Crystal record: Ba3Mg2Cu2Bi4 (P-3m1)

Ba3Mg2Cu2Bi4 was built from Ba3Mg2Cu2Sb4 (P-3m1; itself a constructed crystal) by replacing Sb by Bi.

r2SCAN: meta-GGA DFT (VASP), gave the structure
HSE06: hybrid DFT (VASP), relaxed for itself
PBEsol: plane-wave DFT (VASP), relaxed for itself

Computing times, on virtual CPUs of a shared Intel Xeon server
Method | k-points | One run
r2SCAN (VASP) | 6×6×2 | 2.9 min on 8 CPUs
PBEsol (VASP) | 6×6×2 | 3.1 min on 2 CPUs
SCAN (VASP) | 6×6×2 | 49 min on 2 CPUs
PBE0 (VASP) | 4×4×1 | 5.4 min on 16 CPUs
HSE06 (VASP) | 4×4×1 | 5.1 min on 16 CPUs
One run is the wall time to compute the 11-atom cell from scratch, at fixed geometry with those k-points, plus any analysis of its bands, orbitals and charges, which differs between methods. Semilocal runs correct the energies, forces and stresses of PBE0 (VASP) and HSE06 (VASP) for a coarse k-mesh, and a single run's time leaves them out.

Spin-orbit coupling is left out of the properties listed below, though the crystal holds Bi. The HSE06 k-mesh is coarse, which can put its gap about 0.05 eV off.

The crystal is trigonal (P-3m1). Its primitive cell in POSCAR format:
Ba3Mg2Cu2Bi4
1.0
4.7862 0 0
-2.3931 4.145 0
0 0 17.8791
Mg Cu Bi Ba
2 2 4 3
Direct
0.3333 0.6667 0.4439
0.6667 0.3333 0.5561
0.3333 0.6667 0.8665
0.6667 0.3333 0.1335
0.3333 0.6667 0.1327
0.6667 0.3333 0.8673
0.3333 0.6667 0.6095
0.6667 0.3333 0.3905
0 0 0
0 0 0.2655
0 0 0.7345

Band gap (eV): r2SCAN gives 0.17, HSE06 gives 0.48, PBEsol gives 0.00
Formation energy (eV/atom): r2SCAN gives −0.728, HSE06 gives −0.750, PBEsol gives −0.593
Volume per atom (Å³): r2SCAN gives 32.25, HSE06 gives 32.34, PBEsol gives 31.16
Bulk modulus (GPa): r2SCAN gives 40, PBEsol gives 40
Harmonic-mean electron mass (m_e): HSE06 gives 0.040
Harmonic-mean hole mass (m_e): HSE06 gives 0.07

The r2SCAN gap is so narrow that the bands may be crossed or inverted. PBE0 typically makes a semiconductor's gap 0.5 eV too wide. The hybrid PBE0 in the program VASP disagrees on the band gap, giving 1.07 eV.

At 0 K, PBEsol finds no imaginary vibration at the zone centre.